Relaxed structures: amorphous Hf65Si35 oxide

A learned potential made each cell by melting and quenching, and DFT then relaxed it at 0 K.

A cell of the glass, with its volume free (Hf22O68Si12), relaxed in r2SCAN+rVV10:
102
Lattice="10.9466 0 0 0 10.9466 0 0 0 10.9466" pbc="T T T"
O 3.661 0.458 0.084
O 6.307 10.049 0.118
O 9.312 6.727 0.526
O 5.567 2.775 0.686
O 2.876 3.407 1.207
O 1.094 6.353 1.247
Hf 0.835 2.802 1.258
O 8.526 4.628 1.373
Hf 3.06 5.333 1.494
Si 10.379 10.935 1.457
Hf 4.084 1.637 1.64
O 4.996 5.521 1.664
O 8.979 10.219 1.721
O 10.337 1.548 1.762
Hf 6.579 4.386 1.801
Hf 7.015 10.156 1.878
O 5.858 0.746 2.334
O 2.03 1.401 2.348
Hf 10.182 5.743 2.291
O 0.606 10.147 2.4
O 0.494 4.113 2.709
O 6.714 8.378 2.657
O 3.552 10.42 2.725
Si 1.995 10.889 3.002
O 6.96 3.138 3.324
O 10.37 7.414 3.271
O 4.475 2.618 3.382
O 7.14 5.86 3.406
O 3.028 5.176 3.673
Si 6.723 7.347 3.871
O 2.5 7.747 3.865
O 9.473 4.846 4.069
O 7.948 0.638 4.232
Hf 0.173 8.925 4.23
Hf 5.994 1.468 4.283
O 10.721 1.428 4.473
Hf 3.861 9.27 4.466
O 1.889 10.311 4.501
Si 2.37 6.315 4.642
O 5.18 7.451 4.581
O 5.835 10.202 4.649
Hf 0.009 3.516 4.796
Hf 7.635 4.295 4.906
O 9.503 9.708 4.926
Hf 3.743 3.522 5.034
Si 9.259 1.209 5.078
O 1.913 3.053 5.125
O 5.487 4.94 5.174
O 0.989 5.644 5.23
O 7.62 7.815 5.184
O 9.016 2.802 5.487
O 4.315 1.456 5.566
Hf 7.634 9.908 5.719
O 6.653 2.608 5.919
Si 4.983 6.311 5.87
O 1.048 8.229 5.865
O 3.349 6.334 5.993
O 3.732 9.661 6.36
O 8.822 0.59 6.564
O 8 5.082 6.696
O 10.84 3.814 6.888
O 4.067 3.85 7.002
O 5.842 6.813 7.114
O 10.069 7.152 7.106
O 6.325 0.229 7.241
Hf 4.307 0.339 7.194
Hf 7.888 6.934 7.201
Hf 0.613 5.609 7.289
Si 0.368 8.255 7.305
Hf 7.694 2.068 7.596
O 7.635 9.005 7.571
O 10.807 9.704 7.633
O 2.948 1.829 8.179
O 1.431 7.36 8.247
Si 3.296 3.525 8.325
O 0.194 1.214 8.414
O 1.861 4.265 8.441
O 8.855 3.237 8.871
O 6.175 2.239 8.954
Hf 10.913 3.284 8.965
O 10.518 5.335 9.031
O 4.689 10.098 9.001
O 8.27 0.547 9.078
Si 1.698 1.125 9.061
Hf 6.803 10.124 9.129
O 2.208 10.554 9.068
O 8.292 6.711 9.24
Hf 9.986 10.413 9.233
O 4.202 3.731 9.633
O 10.683 8.276 9.902
Si 5.692 3.292 10.073
O 8.448 9.15 10.052
Si 3.457 10.117 10.101
O 1.453 2.201 10.236
Si 9.197 7.719 10.212
Hf 8.795 4.872 10.293
O 6.771 4.485 10.389
Hf 1.635 7.29 10.408
O 3.021 5.99 10.552
O 2.903 8.778 10.777
O 10.517 3.796 10.929
O 10.935 10.788 10.896

A cell of the glass, with its volume free (Hf22O68Si12), relaxed in r2SCAN+rVV10:
102
Lattice="10.9443 0 0 0 10.9443 0 0 0 10.9443" pbc="T T T"
O 10.442 0.233 0.125
O 10.035 6.331 0.143
Hf 5.449 3.441 0.196
O 2.579 9.738 0.446
Hf 9.957 2.241 0.508
O 6.886 4.711 0.451
O 1.059 3.71 0.757
O 3.531 3.273 1.029
O 9.317 4.104 1.171
O 3.921 7.186 1.376
O 6.301 2.197 1.464
Hf 0.122 5.433 1.537
O 1.433 6.95 1.488
Si 7.944 4.94 1.646
O 7.626 6.556 1.94
Hf 5.809 7.812 1.885
O 4.984 9.656 1.925
O 0.399 1.866 2.15
O 8.671 1.706 2.634
Si 7.171 2.443 2.817
Hf 2.207 2.779 2.763
O 7.456 4.064 2.946
O 1.981 4.839 2.891
Si 3.998 10.416 2.938
O 3.451 1.029 2.98
O 9.873 5.93 2.995
Hf 2.794 6.644 3.082
O 2.721 9.424 3.234
O 0.096 10.318 3.27
O 5.107 6.375 3.36
O 7.008 8.64 3.418
Hf 8.682 7.42 3.56
Hf 10.354 1.211 3.715
O 1.002 7.72 3.756
Si 1.217 9.33 3.874
O 6.227 2.064 4.072
O 3.364 3.143 4.412
O 4.854 10.518 4.36
O 0.952 2.393 4.508
Si 5.814 6.373 4.842
O 7.449 6.471 4.814
O 8.029 10.604 5.024
Hf 4.608 1.579 5.063
O 2.998 6.907 5.111
O 9.772 7.713 5.214
O 8.651 2.225 5.451
O 1.097 5.168 5.534
O 5.37 7.817 5.453
O 1.237 9.495 5.497
Hf 6.314 9.632 5.5
O 10.346 0.447 5.735
Hf 0.914 7.146 5.825
Hf 2.015 3.531 5.905
Si 8.755 0.659 6.031
O 5.359 5.328 5.989
O 8.697 4.871 6.199
O 3.128 0.496 6.341
O 5.906 0.6 6.459
Si 8.391 3.389 6.607
Hf 8.675 6.781 6.678
O 4.031 2.961 6.774
Hf 1.089 0.052 6.857
Hf 3.886 7.363 6.937
O 7.501 8.58 6.953
O 1.038 2.128 7.215
O 6.898 3.16 7.222
O 4.596 9.336 7.176
O 2.049 7.802 7.316
O 10.555 6.901 7.439
O 8.381 0.618 7.586
O 9.483 3.035 7.749
Hf 5.129 4.243 7.745
O 3.251 5.389 7.679
Si 3.793 10.665 7.676
O 0.817 4.427 7.953
Si 0.052 3.003 8.214
O 5.733 6.826 8.204
Hf 6.424 1.177 8.366
O 2.353 10.356 8.403
O 10.849 10.816 8.455
O 8.387 6.736 8.69
O 4.604 0.549 8.755
Si 2.061 5.102 8.776
Hf 7.206 8.382 8.952
O 5.637 2.818 9.297
O 7.025 10.391 9.307
O 2.688 3.793 9.523
Hf 10.343 7.288 9.454
O 3.757 7.568 9.461
Hf 9.113 10.903 9.508
O 0.023 2.584 9.735
O 1.442 6.21 9.734
Si 5.089 6.708 9.719
O 9.012 8.886 9.759
O 4.859 5.132 9.883
O 0.706 8.678 10.058
Hf 1.323 10.671 10.225
O 8.402 1.673 10.3
O 2.201 1.458 10.719
O 6.12 7.588 10.67
Si 2.289 3.026 10.872
Hf 2.387 7.853 10.925

A cell of the glass, with its volume free (Hf22O68Si12), relaxed in r2SCAN+rVV10:
102
Lattice="10.9195 0 0 0 10.9195 0 0 0 10.9195" pbc="T T T"
O 10.801 3.401 0.183
O 2.321 1.545 0.409
O 10.847 10.708 0.548
O 10.265 7.488 0.581
Hf 1.394 7.444 0.744
Si 6.258 4.926 0.812
O 3.462 7.659 0.75
O 5.549 9.055 1.375
Hf 8.528 7.251 1.506
O 6.515 6.371 1.587
Hf 7.03 10.35 1.644
O 8.808 9.348 1.782
Si 0.671 10.401 1.915
Si 2.273 1.915 1.998
O 8.75 2.662 2.023
O 6.208 3.778 1.987
Hf 10.327 3.856 2.012
O 1.505 5.778 1.971
O 1.253 8.904 1.996
O 6.473 1.214 2.136
O 9.379 5.64 2.389
O 3.684 2.386 2.518
Si 7.228 2.572 2.481
O 1.063 2.865 2.496
O 4.166 5.389 2.488
Hf 4.833 7.355 2.498
O 1.804 0.442 2.661
Si 2.668 5.674 3.138
O 10.484 10.64 3.128
O 9.256 7.918 3.564
Si 9.255 9.585 3.628
Hf 4.733 3.488 3.835
O 3.075 7.166 3.772
O 7.707 10.097 3.844
O 6.037 7.865 3.937
O 7.033 2.857 4.076
O 10.149 4.001 4.12
O 2.673 4.382 4.162
Hf 9.723 6.186 4.51
O 0.881 6.119 4.597
Hf 0.844 0.11 4.932
O 1.724 9.332 4.856
O 5.23 4.971 4.999
O 7.949 5.566 5.141
O 4.589 2.099 5.24
O 9.92 9.917 5.166
O 5.135 10.348 5.241
Hf 0.986 4.047 5.272
O 1.251 2.126 5.387
Hf 8.459 3.457 5.398
Hf 6.567 9.082 5.399
Hf 1.913 7.539 5.663
Si 4.537 0.701 6.062
O 9.293 1.85 6.078
O 10.088 7.431 6.16
O 2.932 0.413 6.315
O 10.145 4.674 6.401
Hf 6.302 5.58 6.448
O 3.434 6.43 6.526
O 6.159 7.573 6.77
O 0.302 0.362 6.923
O 7.207 3.717 6.875
O 2.203 3.976 7.031
O 7.961 9.286 6.958
Hf 10.031 9.34 7.099
O 1.158 6.322 7.299
Hf 1.983 1.783 7.442
O 1.175 8.881 7.409
O 5.288 0.73 7.485
Si 2.547 5.52 7.554
Hf 10.017 6.137 7.835
Hf 9.651 1.494 7.966
O 7.964 6.002 8.039
O 5.495 4.808 8.297
O 7.726 1.55 8.363
Hf 7.339 7.926 8.54
O 0.462 2.506 8.652
O 9.523 8.026 8.684
Si 1.838 9.314 8.821
O 9.702 10.544 8.803
O 3.28 2.135 8.913
O 9.216 3.408 8.94
O 3.297 8.694 8.935
Hf 7.146 3.576 8.971
O 1.976 0.048 9.073
O 3.12 5.607 9.072
O 6.124 9.446 9.118
Hf 6.238 0.595 9.233
O 0.123 5.249 9.325
Si 4.699 5.611 9.465
Si 10.691 3.711 9.571
O 5.465 7.053 9.551
Si 3.049 0.979 10.011
O 5.985 2.404 10.006
O 0.938 8.697 10.031
Hf 4.652 8.794 10.342
O 4.327 0.016 10.359
Hf 9.605 9.397 10.495
O 7.917 8.043 10.63
O 7.481 4.705 10.712
O 7.712 10.772 10.769
O 4.857 4.922 10.911
